Relaxed structures from a DFT study of these cases:
- MoO2Cl2 adsorbed on a full inhibitor layer of ethanol (bound by EtOH + OH* → C2H5O* + H2O; 3.4 per nm²) on amorphous WO3 with 4.1 OH per nm² (a model of tungsten's native oxide)
- the reaction O-H* + MoO2Cl2 → O-MoO2Cl* + HCl at a full inhibitor layer of ethanol (bound by EtOH + OH* → C2H5O* + H2O; 3.4 per nm²) on amorphous WO3 with 4.1 OH per nm² (a model of tungsten's native oxide)
- the reaction [C2H5O]* + MoO2Cl2 → Cl* + [C2H5O]MoO2Cl at a full inhibitor layer of ethanol (bound by EtOH + OH* → C2H5O* + H2O; 3.4 per nm²) on amorphous WO3 with 4.1 OH per nm² (a model of tungsten's native oxide)
- MoO2Cl2 adsorbed on a full inhibitor layer of ethanol (bound by EtOH + OH* → C2H5O* + H2O; 3.4 per nm²), less one molecule per cell, on amorphous WO3 with 4.1 OH per nm² (a model of tungsten's native oxide)
- the reaction O-H* + MoO2Cl2 → O-MoO2Cl* + HCl at a full inhibitor layer of ethanol (bound by EtOH + OH* → C2H5O* + H2O; 3.4 per nm²), less one molecule per cell, on amorphous WO3 with 4.1 OH per nm² (a model of tungsten's native oxide)
- the reaction [C2H5O]* + MoO2Cl2 → Cl* + [C2H5O]MoO2Cl at a full inhibitor layer of ethanol (bound by EtOH + OH* → C2H5O* + H2O; 3.4 per nm²), less one molecule per cell, on amorphous WO3 with 4.1 OH per nm² (a model of tungsten's native oxide)

They can include metastable forms and reference structures, such as a clean host or a free molecule. Learned potentials proposed many of the starting structures, and made any amorphous part.

A slab (C8H22O75W24), relaxed in r2SCAN+rVV10 with the first 41 atoms held:
129
Lattice="13 0 0 -6.5 11.2583 0 0 0 27.5" pbc="T T F"
O 9.265 6.312 6
O 4.03 7.802 6.834
O 5.083 1.396 6.901
O 6.802 7.093 6.995
W 8.525 6.497 7.505
O 9.619 2.319 7.848
W 5.19 7.299 7.954
O -4.59 11.031 8.09
O 8.461 4.839 8.161
O -3.351 7.589 8.39
W 5.209 1.922 8.495
O -0.436 8.037 8.541
O 4.078 3.421 8.591
O 6.772 2.964 8.651
O 0 2.267 8.779
O 4.562 5.848 8.786
O 1.914 5.646 9.039
W 8.707 3.062 9.056
O 5.324 8.605 9.173
O 6.236 0.538 9.312
O -2.498 9.727 9.434
O 3.776 1.086 9.534
O 7.17 6.813 9.628
W -1.751 8.041 9.59
W 3.143 4.679 9.686
W -3.952 10.958 9.659
O -5.116 9.355 10.006
O -2.032 6.262 10.066
O 8.383 1.628 10.191
O 9.856 3.882 10.182
O 2.038 3.284 10.321
W 0.402 2.379 10.407
O 1.269 0.734 10.642
W 6.707 8.163 10.662
O -0.513 4.042 10.75
W 7.045 0.512 11.014
O 11.819 1.503 11.228
O 2.555 7.682 11.188
O 1.342 10.29 11.179
O 3.686 5.254 11.291
O -0.996 8.367 11.286
O 5.695 9.828 11.319
W -1.931 4.945 11.452
O 5.268 7.293 11.633
O 5.368 0.164 11.742
O -3.507 10.389 11.774
O 9.244 5.73 11.984
O 7.741 7.869 12.192
W 5.126 11.232 12.219
W 3.581 7.043 12.366
O 7.208 1.679 12.503
O -0.991 6.106 12.466
O 3.222 1.683 12.629
O 3.472 10.963 12.69
O 10.636 3.76 12.796
W 3.875 0.146 12.939
O 0.588 2.84 12.923
W -0.707 8.135 13.186
O 1.03 8.687 13.273
W 8.755 6.77 13.354
O -2.721 7.678 13.397
O 2.328 6.023 13.478
O 3.594 8.426 13.584
O -1.365 9.667 13.662
O 6.115 11.223 13.676
O 7.199 5.867 13.992
O 4.614 5.807 14.063
O 5.273 0.892 14.244
W 6.779 1.859 14.334
O 7.914 0.015 14.375
O 8.611 2.814 14.369
O 6.069 3.459 14.362
W 2.335 9.747 14.395
O -3.729 10.879 14.508
W 0.681 3.237 14.605
O 9.611 5.419 14.569
O 10.922 1.755 14.714
W 10.13 3.663 14.701
O 2.568 3.494 14.771
O -0.947 4.051 14.894
O -0.567 7.325 14.91
O 8.215 8.158 14.855
W 3.048 5.306 15.083
O 3.933 10.427 15.315
W 6.071 5.442 15.41
H 0.444 5.804 15.43
O 0.416 1.751 15.543
O 1.077 5.066 15.583
W -4.671 9.772 15.599
W 11.725 0.434 15.668
O 1.71 9.035 15.803
H -2.312 7.189 15.99
C -1.358 7.721 16.05
H -1.552 8.793 15.968
O 4.427 4.637 16.147
O 6.689 10.408 16.086
O 7.06 1.772 16.214
O 2.946 6.722 16.249
O 6.063 6.918 16.255
O 10.041 3.603 16.545
H 7.22 3.51 16.559
O 7.154 4.491 16.589
H 8.825 0.885 16.784
O -3.771 9.585 17.033
H 0.861 11.18 17.046
C 7.783 0.928 17.111
O 11.351 0.876 17.27
C -0.633 7.42 17.338
H 0.319 7.949 17.364
H -1.276 4.295 17.466
H -0.452 6.351 17.462
H 4.532 8.456 17.487
C -2.295 3.996 17.735
H -3.16 5.976 17.735
C 3.118 6.851 17.665
H 2.874 8.996 17.821
H 3.842 6.083 17.959
C 3.616 8.229 18.032
H 2.156 6.627 18.135
H -1.252 7.759 18.171
H 10.766 3.111 18.372
C 9.941 5.119 18.402
C 7.688 1.486 18.511
H 8.115 2.489 18.556
H 8.94 4.794 18.682
H 6.651 1.531 18.846
H 3.84 8.238 19.101
H 8.251 0.847 19.194
H -2.526 5.437 19.3

A slab (C8Cl2H22MoO77W24), relaxed in r2SCAN+rVV10 with the first 41 atoms held:
134
Lattice="13 0 0 -6.5 11.2583 0 0 0 27.5" pbc="T T F"
O 9.265 6.312 6
O 4.03 7.802 6.834
O 5.083 1.396 6.901
O 6.802 7.093 6.995
W 8.525 6.497 7.505
O 9.619 2.319 7.848
W 5.19 7.299 7.954
O -4.59 11.031 8.09
O 8.461 4.839 8.161
O -3.351 7.589 8.39
W 5.209 1.922 8.495
O -0.436 8.037 8.541
O 4.078 3.421 8.591
O 6.772 2.964 8.651
O 0 2.267 8.779
O 4.562 5.848 8.786
O 1.914 5.646 9.039
W 8.707 3.062 9.056
O 5.324 8.605 9.173
O 6.236 0.538 9.312
O -2.498 9.727 9.434
O 3.776 1.086 9.534
O 7.17 6.813 9.628
W -1.751 8.041 9.59
W 3.143 4.679 9.686
W -3.952 10.958 9.659
O -5.116 9.355 10.006
O -2.032 6.262 10.066
O 8.383 1.628 10.191
O 9.856 3.882 10.182
O 2.038 3.284 10.321
W 0.402 2.379 10.407
O 1.269 0.734 10.642
W 6.707 8.163 10.662
O -0.513 4.042 10.75
W 7.045 0.512 11.014
O 11.819 1.503 11.228
O 2.555 7.682 11.188
O 1.342 10.29 11.179
O 3.686 5.254 11.291
O -0.996 8.367 11.286
O 5.687 9.829 11.321
W -1.933 4.948 11.454
O 5.264 7.291 11.625
O 5.364 0.183 11.732
O -3.511 10.392 11.761
O 9.239 5.758 11.995
O 7.734 7.88 12.199
W 5.127 11.234 12.225
W 3.582 7.024 12.357
O -1.001 6.108 12.471
O 7.279 1.597 12.55
O 3.234 1.701 12.603
O 3.473 10.968 12.71
O 10.6 3.761 12.787
W 3.867 0.156 12.917
O 0.604 2.826 12.887
W -0.698 8.152 13.194
O 1.035 8.705 13.28
W 8.751 6.787 13.372
O -2.724 7.691 13.425
O 2.281 6.054 13.463
O 3.612 8.423 13.583
O -1.362 9.687 13.655
O 6.122 11.22 13.675
O 4.582 5.805 14.016
O 7.183 5.89 14.007
O 5.28 0.904 14.233
O 6.124 3.419 14.292
W 6.858 1.705 14.394
O 8.617 2.774 14.447
W 2.403 9.707 14.418
O 1.42 11.231 14.445
O -3.733 10.913 14.471
W 0.693 3.253 14.565
O 9.597 5.412 14.565
O 10.94 1.764 14.705
O 2.592 3.512 14.698
W 10.135 3.663 14.708
O -0.93 4.067 14.825
O -0.558 7.341 14.908
O 8.194 8.196 14.877
W 3.075 5.31 15.025
W 6.159 5.038 15.307
O 3.954 10.436 15.337
H 0.457 5.81 15.391
O 0.423 1.781 15.522
O 1.096 5.077 15.539
W -4.652 9.824 15.598
W 11.749 0.465 15.683
O 1.8 8.923 15.794
H -2.293 7.099 16.002
H -1.622 8.743 15.984
O 4.471 4.5 16.089
C -1.371 7.682 16.058
O 6.712 10.461 16.108
O 6.989 1.638 16.217
O 3.037 6.622 16.296
O 6.024 6.729 16.32
O 10.137 3.656 16.541
O 7.269 4.475 16.497
H 4.063 2.809 16.775
O -3.714 9.656 17.003
H 8.741 1.191 17.165
O 11.354 0.932 17.269
C -0.628 7.409 17.342
H 0.717 10.453 17.305
C 7.678 1.294 17.408
Cl 3.614 1.738 17.36
H -0.35 6.358 17.43
H 0.271 8.02 17.406
H -1.148 3.862 17.619
H -2.275 5.248 17.643
O 8.74 6.662 17.555
C -2.201 4.16 17.691
C 3.037 6.659 17.728
H 4.312 8.392 17.743
Mo 7.078 6.769 17.858
C 7.098 0.029 17.998
H 2.606 8.753 18.04
H 7.563 2.148 18.08
H 3.765 5.905 18.05
H 2.045 6.348 18.068
H 6.04 0.159 18.222
H -1.29 7.656 18.175
C 3.402 8.036 18.227
O 6.831 8.307 18.498
C 10.15 3.629 18.944
H 1.129 11.049 18.922
H 10.225 2.543 18.985
H 9.102 3.929 18.98
H 3.588 7.982 19.301
Cl 6.399 5.327 19.489
H 10.657 4.047 19.815

A slab (C8ClH21MoO77W24), relaxed in r2SCAN+rVV10 with the first 41 atoms held:
132
Lattice="13 0 0 -6.5 11.2583 0 0 0 27.5" pbc="T T F"
O 9.265 6.312 6
O 4.03 7.802 6.834
O 5.083 1.396 6.901
O 6.802 7.093 6.995
W 8.525 6.497 7.505
O 9.619 2.319 7.848
W 5.19 7.299 7.954
O -4.59 11.031 8.09
O 8.461 4.839 8.161
O -3.351 7.589 8.39
W 5.209 1.922 8.495
O -0.436 8.037 8.541
O 4.078 3.421 8.591
O 6.772 2.964 8.651
O 0 2.267 8.779
O 4.562 5.848 8.786
O 1.914 5.646 9.039
W 8.707 3.062 9.056
O 5.324 8.605 9.173
O 6.236 0.538 9.312
O -2.498 9.727 9.434
O 3.776 1.086 9.534
O 7.17 6.813 9.628
W -1.751 8.041 9.59
W 3.143 4.679 9.686
W -3.952 10.958 9.659
O -5.116 9.355 10.006
O -2.032 6.262 10.066
O 8.383 1.628 10.191
O 9.856 3.882 10.182
O 2.038 3.284 10.321
W 0.402 2.379 10.407
O 1.269 0.734 10.642
W 6.707 8.163 10.662
O -0.513 4.042 10.75
W 7.045 0.512 11.014
O 11.819 1.503 11.228
O 2.555 7.682 11.188
O 1.342 10.29 11.179
O 3.686 5.254 11.291
O -0.996 8.367 11.286
O 5.69 9.83 11.319
W -1.933 4.948 11.454
O 5.264 7.295 11.627
O 5.365 0.178 11.734
O -3.513 10.392 11.764
O 9.237 5.752 11.996
O 7.736 7.881 12.199
W 5.131 11.234 12.225
W 3.579 7.023 12.36
O 7.271 1.607 12.546
O -1.002 6.108 12.47
O 3.239 1.704 12.595
O 3.477 10.968 12.708
O 10.603 3.758 12.785
W 3.867 0.159 12.915
O 0.613 2.827 12.886
W -0.706 8.15 13.195
O 1.027 8.708 13.28
W 8.746 6.781 13.371
O -2.725 7.682 13.428
O 2.284 6.05 13.463
O 3.605 8.425 13.586
O -1.374 9.685 13.659
O 6.128 11.215 13.676
O 4.586 5.806 14.01
O 7.184 5.894 14.014
O 5.277 0.907 14.236
O 6.128 3.425 14.301
W 6.855 1.714 14.391
O 8.62 2.769 14.449
W 2.394 9.71 14.414
O 1.419 11.237 14.432
O -3.74 10.931 14.473
W 0.7 3.255 14.564
O 9.598 5.405 14.565
O 10.948 1.761 14.693
O 2.599 3.51 14.71
W 10.14 3.661 14.704
O -0.926 4.065 14.822
O -0.555 7.339 14.908
O 8.204 8.196 14.881
W 3.084 5.311 15.033
W 6.154 5.042 15.325
O 3.95 10.438 15.338
H 0.463 5.809 15.389
O 0.433 1.783 15.523
O 1.1 5.076 15.541
W -4.653 9.827 15.592
W 11.748 0.462 15.676
O 1.785 8.943 15.797
H -2.285 7.061 15.998
H -1.65 8.717 15.981
O 4.478 4.54 16.099
C -1.375 7.662 16.055
O 6.71 10.457 16.106
O 6.998 1.629 16.216
O 3.028 6.645 16.283
O 6.046 6.751 16.321
O 10.143 3.647 16.539
O 7.27 4.485 16.511
O -3.71 9.684 16.997
H 8.78 1.103 17.067
O 11.361 0.936 17.263
C -0.629 7.408 17.341
H 0.674 10.452 17.333
C 7.74 1.27 17.367
H -0.327 6.363 17.432
H 0.257 8.038 17.406
O 8.765 6.673 17.546
H -1.133 3.854 17.602
H -2.253 5.245 17.624
C -2.184 4.157 17.678
C 3.06 6.705 17.713
H 4.354 8.424 17.681
Mo 7.103 6.792 17.852
C 7.134 0.045 18.014
H 7.714 2.138 18.03
H 3.789 5.951 18.033
H 2.657 8.809 17.996
H 2.073 6.411 18.081
H -1.298 7.641 18.172
C 3.448 8.086 18.183
H 6.096 0.227 18.294
O 6.868 8.337 18.481
C 10.173 3.64 18.941
H 1.199 11.055 18.914
H 10.235 2.553 18.985
H 9.13 3.954 18.987
H 3.649 8.047 19.256
Cl 6.424 5.374 19.506
H -2.305 4.056 19.805

A slab (C8H22O75W24), relaxed in r2SCAN+rVV10 with the first 41 atoms held:
129
Lattice="13 0 0 -6.5 11.2583 0 0 0 27.5" pbc="T T F"
O 9.265 6.312 6
O 4.03 7.802 6.834
O 5.083 1.396 6.901
O 6.802 7.093 6.995
W 8.525 6.497 7.505
O 9.619 2.319 7.848
W 5.19 7.299 7.954
O -4.59 11.031 8.09
O 8.461 4.839 8.161
O -3.351 7.589 8.39
W 5.209 1.922 8.495
O -0.436 8.037 8.541
O 4.078 3.421 8.591
O 6.772 2.964 8.651
O 0 2.267 8.779
O 4.562 5.848 8.786
O 1.914 5.646 9.039
W 8.707 3.062 9.056
O 5.324 8.605 9.173
O 6.236 0.538 9.312
O -2.498 9.727 9.434
O 3.776 1.086 9.534
O 7.17 6.813 9.628
W -1.751 8.041 9.59
W 3.143 4.679 9.686
W -3.952 10.958 9.659
O -5.116 9.355 10.006
O -2.032 6.262 10.066
O 8.383 1.628 10.191
O 9.856 3.882 10.182
O 2.038 3.284 10.321
W 0.402 2.379 10.407
O 1.269 0.734 10.642
W 6.707 8.163 10.662
O -0.513 4.042 10.75
W 7.045 0.512 11.014
O 11.819 1.503 11.228
O 2.555 7.682 11.188
O 1.342 10.29 11.179
O 3.686 5.254 11.291
O -0.996 8.367 11.286
O 5.695 9.828 11.319
W -1.93 4.946 11.452
O 5.267 7.293 11.632
O 5.368 0.163 11.742
O -3.507 10.389 11.775
O 9.243 5.73 11.984
O 7.74 7.866 12.192
W 5.127 11.232 12.221
W 3.581 7.042 12.366
O 7.206 1.68 12.501
O -0.991 6.107 12.466
O 3.224 1.684 12.629
O 3.473 10.963 12.69
O 10.637 3.76 12.796
W 3.875 0.146 12.94
O 0.588 2.841 12.924
W -0.707 8.135 13.186
O 1.029 8.686 13.271
W 8.755 6.768 13.355
O -2.723 7.68 13.399
O 2.329 6.022 13.479
O 3.593 8.426 13.584
O -1.365 9.667 13.662
O 6.116 11.221 13.678
O 7.2 5.866 13.995
O 4.615 5.807 14.066
O 5.274 0.891 14.245
W 6.781 1.859 14.334
O 7.914 0.015 14.372
O 8.612 2.815 14.365
O 6.072 3.459 14.363
W 2.335 9.746 14.395
O -3.731 10.881 14.508
W 0.681 3.239 14.607
O 9.613 5.42 14.57
O 10.924 1.756 14.71
W 10.13 3.662 14.7
O 2.568 3.494 14.772
O -0.947 4.052 14.895
O -0.569 7.326 14.91
O 8.209 8.162 14.853
W 3.05 5.306 15.083
O 3.932 10.428 15.315
W 6.073 5.439 15.415
H 0.444 5.806 15.431
O 0.414 1.753 15.545
O 1.077 5.068 15.582
W -4.673 9.775 15.599
W 11.724 0.436 15.669
O 1.71 9.034 15.802
H -2.315 7.214 15.991
H -1.533 8.806 15.972
O 4.428 4.634 16.149
C -1.353 7.731 16.051
O 6.688 10.413 16.09
O 7.064 1.771 16.213
O 2.95 6.721 16.252
O 6.065 6.914 16.261
O 10.039 3.599 16.544
H 7.225 3.505 16.561
O 7.156 4.486 16.591
H 8.769 0.771 16.781
O -3.77 9.584 17.03
C 7.74 0.902 17.122
H 0.742 11.186 17.089
O 11.343 0.881 17.269
C -0.632 7.417 17.338
H 0.328 7.93 17.363
H -1.28 4.285 17.472
H -0.469 6.344 17.459
H 4.541 8.448 17.497
C -2.304 3.996 17.735
H -3.149 5.984 17.712
C 3.12 6.85 17.668
H 2.882 8.995 17.811
H 3.842 6.08 17.963
C 3.62 8.228 18.034
H 2.156 6.628 18.137
H -1.244 7.763 18.172
H 10.746 3.117 18.381
C 9.936 5.132 18.386
C 7.711 1.503 18.506
H 8.225 2.465 18.516
H 8.927 4.818 18.654
H 6.686 1.649 18.849
H 3.832 8.241 19.105
H 8.223 0.837 19.203
H -2.54 5.451 19.288

A slab (C8Cl2H22MoO77W24), relaxed in r2SCAN+rVV10 with the first 41 atoms held:
134
Lattice="13 0 0 -6.5 11.2583 0 0 0 27.5" pbc="T T F"
O 9.265 6.312 6
O 4.03 7.802 6.834
O 5.083 1.396 6.901
O 6.802 7.093 6.995
W 8.525 6.497 7.505
O 9.619 2.319 7.848
W 5.19 7.299 7.954
O -4.59 11.031 8.09
O 8.461 4.839 8.161
O -3.351 7.589 8.39
W 5.209 1.922 8.495
O -0.436 8.037 8.541
O 4.078 3.421 8.591
O 6.772 2.964 8.651
O 0 2.267 8.779
O 4.562 5.848 8.786
O 1.914 5.646 9.039
W 8.707 3.062 9.056
O 5.324 8.605 9.173
O 6.236 0.538 9.312
O -2.498 9.727 9.434
O 3.776 1.086 9.534
O 7.17 6.813 9.628
W -1.751 8.041 9.59
W 3.143 4.679 9.686
W -3.952 10.958 9.659
O -5.116 9.355 10.006
O -2.032 6.262 10.066
O 8.383 1.628 10.191
O 9.856 3.882 10.182
O 2.038 3.284 10.321
W 0.402 2.379 10.407
O 1.269 0.734 10.642
W 6.707 8.163 10.662
O -0.513 4.042 10.75
W 7.045 0.512 11.014
O 11.819 1.503 11.228
O 2.555 7.682 11.188
O 1.342 10.29 11.179
O 3.686 5.254 11.291
O -0.996 8.367 11.286
O 5.707 9.828 11.32
W -1.933 4.943 11.456
O 5.272 7.289 11.637
O 5.383 0.169 11.766
O -3.496 10.391 11.775
O 9.241 5.731 11.978
O 7.745 7.867 12.184
W 5.143 11.232 12.221
W 3.581 7.04 12.365
O 7.181 1.747 12.486
O -0.993 6.107 12.466
O 3.226 1.662 12.686
O 3.486 10.96 12.671
O 10.628 3.765 12.803
O 0.595 2.862 12.939
W 3.876 0.117 12.966
W -0.702 8.13 13.184
O 1.028 8.663 13.261
W 8.747 6.761 13.353
O -2.733 7.674 13.413
O 2.345 6.033 13.478
O 3.6 8.426 13.586
O -1.359 9.663 13.669
O 6.125 11.227 13.682
O 7.173 5.859 13.973
O 4.598 5.781 14.08
O 7.923 0.009 14.279
O 5.309 0.888 14.253
W 6.823 1.824 14.317
O 8.618 2.788 14.407
W 2.357 9.75 14.389
O 6.118 3.416 14.485
O -3.708 10.835 14.527
W 0.681 3.263 14.619
O 9.584 5.413 14.568
O 10.926 1.765 14.71
W 10.134 3.666 14.722
O 2.56 3.514 14.817
O 8.166 8.153 14.832
O -0.964 4.053 14.908
O -0.561 7.303 14.901
W 3.027 5.333 15.119
H 0.406 5.901 15.243
O 3.927 10.442 15.303
O 1.035 5.158 15.437
W 6.071 5.465 15.421
O 0.404 1.773 15.557
W -4.69 9.746 15.609
W 11.726 0.453 15.676
O 1.689 9.063 15.786
H -2.28 7.074 16.009
H -1.597 8.714 15.987
C -1.352 7.652 16.06
O 6.683 10.415 16.095
O 4.447 4.636 16.165
O 6.03 6.967 16.218
O 2.977 6.767 16.254
O 10.058 3.626 16.559
O 7.219 4.624 16.625
Cl 7.205 1.523 16.651
H 7.364 3.657 16.671
O -3.808 9.488 17.041
Cl 3.718 1.386 17.051
O 11.347 0.882 17.276
C -0.589 7.378 17.332
H 4.611 8.612 17.299
H -0.327 6.323 17.432
H 0.321 7.974 17.357
H -1.241 4.299 17.462
C 3.207 7.025 17.649
C -2.246 3.969 17.749
H 2.971 9.181 17.684
O 2.238 4.212 17.776
H -3.152 5.928 17.876
C 3.72 8.422 17.895
H 3.946 6.284 17.968
H 2.266 6.83 18.168
H -1.218 7.659 18.178
H 10.847 3.054 18.336
Mo 3.493 3.208 18.356
C 9.993 5.042 18.495
O 5.055 4.118 18.736
H 9.011 4.675 18.793
H 3.996 8.491 18.951
H 6.787 6.059 19.104
H -2.449 5.326 19.388
H 6.818 3.601 19.608
C 5.95 4.225 19.844
O 3.001 2.644 19.86
C 6.344 5.671 20.022
H 5.476 6.28 20.278
H 5.46 3.815 20.733
H 7.074 5.76 20.829

A slab (C6ClH17O74W24), relaxed in r2SCAN+rVV10 with the first 41 atoms held:
122
Lattice="13 0 0 -6.5 11.2583 0 0 0 27.5" pbc="T T F"
O 9.265 6.312 6
O 4.03 7.802 6.834
O 5.083 1.396 6.901
O 6.802 7.093 6.995
W 8.525 6.497 7.505
O 9.619 2.319 7.848
W 5.19 7.299 7.954
O -4.59 11.031 8.09
O 8.461 4.839 8.161
O -3.351 7.589 8.39
W 5.209 1.922 8.495
O -0.436 8.037 8.541
O 4.078 3.421 8.591
O 6.772 2.964 8.651
O 0 2.267 8.779
O 4.562 5.848 8.786
O 1.914 5.646 9.039
W 8.707 3.062 9.056
O 5.324 8.605 9.173
O 6.236 0.538 9.312
O -2.498 9.727 9.434
O 3.776 1.086 9.534
O 7.17 6.813 9.628
W -1.751 8.041 9.59
W 3.143 4.679 9.686
W -3.952 10.958 9.659
O -5.116 9.355 10.006
O -2.032 6.262 10.066
O 8.383 1.628 10.191
O 9.856 3.882 10.182
O 2.038 3.284 10.321
W 0.402 2.379 10.407
O 1.269 0.734 10.642
W 6.707 8.163 10.662
O -0.513 4.042 10.75
W 7.045 0.512 11.014
O 11.819 1.503 11.228
O 2.555 7.682 11.188
O 1.342 10.29 11.179
O 3.686 5.254 11.291
O -0.996 8.367 11.286
O 5.705 9.829 11.313
W -1.932 4.945 11.453
O 5.266 7.296 11.634
O 5.383 0.169 11.762
O -3.498 10.387 11.776
O 9.242 5.733 11.975
O 7.742 7.871 12.188
W 5.138 11.23 12.218
W 3.579 7.04 12.366
O 7.185 1.742 12.488
O -0.994 6.104 12.468
O 3.229 1.669 12.649
O 3.484 10.952 12.674
O 10.622 3.759 12.794
O 0.606 2.835 12.92
W 3.873 0.127 12.955
W -0.707 8.131 13.191
W 8.753 6.766 13.35
O 1.029 8.665 13.269
O -2.727 7.681 13.398
O 2.324 6.016 13.476
O 3.588 8.414 13.595
O -1.36 9.669 13.665
O 6.121 11.217 13.679
O 4.611 5.783 14.041
O 7.184 5.872 13.973
O 5.294 0.907 14.244
O 7.915 0.011 14.286
W 6.81 1.839 14.318
O 8.618 2.792 14.417
W 2.336 9.746 14.394
O 6.115 3.435 14.465
O -3.719 10.871 14.522
W 0.691 3.235 14.603
O 9.598 5.413 14.559
O 10.934 1.761 14.702
W 10.142 3.662 14.71
O 2.578 3.492 14.784
O 8.206 8.157 14.848
O -0.938 4.057 14.872
O -0.578 7.323 14.913
W 3.049 5.309 15.081
O 3.917 10.433 15.311
W 6.065 5.492 15.412
H 0.447 5.798 15.44
O 0.417 1.753 15.541
O 1.081 5.061 15.589
W -4.683 9.765 15.604
W 11.716 0.437 15.668
O 1.675 9.07 15.799
H -2.318 7.141 15.994
H -1.605 8.767 15.963
C -1.381 7.702 16.052
O 6.678 10.407 16.084
O 4.44 4.672 16.157
O 2.937 6.742 16.226
O 6.008 7.004 16.185
O 10.083 3.631 16.546
Cl 7.14 1.536 16.646
O 7.202 4.65 16.619
H 7.338 3.683 16.682
O -3.798 9.561 17.042
O 11.357 0.887 17.266
C -0.648 7.433 17.342
H 0.282 7.998 17.369
H -1.24 4.312 17.478
H -0.43 6.371 17.471
H 4.5 8.492 17.472
C 3.094 6.882 17.646
C -2.25 3.981 17.748
H -3.164 5.937 17.844
H 2.84 9.027 17.806
H 3.815 6.116 17.95
C 3.584 8.262 18.013
H 2.126 6.657 18.104
H -1.281 7.753 18.171
H 10.832 3.069 18.341
C 9.973 5.058 18.473
H 8.988 4.692 18.762
H 3.806 8.269 19.083
H -2.483 5.353 19.371
